Relaxed point defects in RhInS3 (R3m)

Each is one defect in a periodic cell, named by the atoms that it adds and removes. Nearby atoms may have rearranged, and its site needn't be the most stable one. Unless it was free, the lattice is the bulk crystal's, which may come from another functional.

In in place of one Rh atom (In11Rh9S30, charge -2), relaxed in r2SCAN+rVV10:
50
Lattice="-9.2315 3.1979 0 -1.8463 5.3298 -8.7949 -1.8463 -7.4617 -8.7949" pbc="T T T"
S -11.054 0.04 -16.479
S -7.422 0.058 -16.507
In -5.452 -3.217 -14.08
In -10.987 -0.005 -14.061
In -7.317 -0.024 -14.066
In -3.39 0.153 -14.082
S -5.374 -1.039 -12.989
S -7.529 2.145 -12.986
S -3.605 -4.376 -12.933
S -9.158 -1.16 -12.876
S -11.075 1.951 -12.63
S -3.883 2.135 -12.595
S -9.005 -3.018 -10.129
S -5.576 -3.115 -9.978
S -11.109 0.047 -9.989
S -3.752 0.047 -9.95
S -7.39 0.069 -9.975
S -11.103 6.15 -10.045
S -9.245 3.234 -9.943
S -5.566 3.246 -9.946
Rh -7.381 -4.194 -8.806
Rh -3.74 -4.2 -8.829
Rh -9.238 -0.989 -8.839
Rh -5.574 -1.012 -8.789
Rh -1.871 -1.031 -8.814
Rh -3.736 2.148 -8.769
Rh -7.415 2.173 -8.791
Rh -9.246 5.342 -8.752
Rh -5.588 5.379 -8.768
S -1.886 -5.232 -7.754
S -7.398 -2.072 -7.727
S -3.71 -2.098 -7.73
S -9.266 1.125 -7.731
S -5.587 1.107 -7.692
S -1.875 1.068 -7.716
S -7.392 4.288 -7.69
S -3.742 4.283 -7.699
In -3.708 -2.223 -5.272
In -9.228 0.545 -5.26
In -1.77 0.917 -5.289
In -7.343 4.151 -5.251
In -7.66 -1.991 -5.239
In -5.545 1.02 -5.238
S -9.173 2.915 -4.207
S -3.657 -0.057 -4.097
S -5.437 3.176 -4.043
S -7.186 -0.002 -3.781
S -2.146 1.244 -1.327
S -5.565 1.1 -1.135
In -9.262 3.267 -0.59
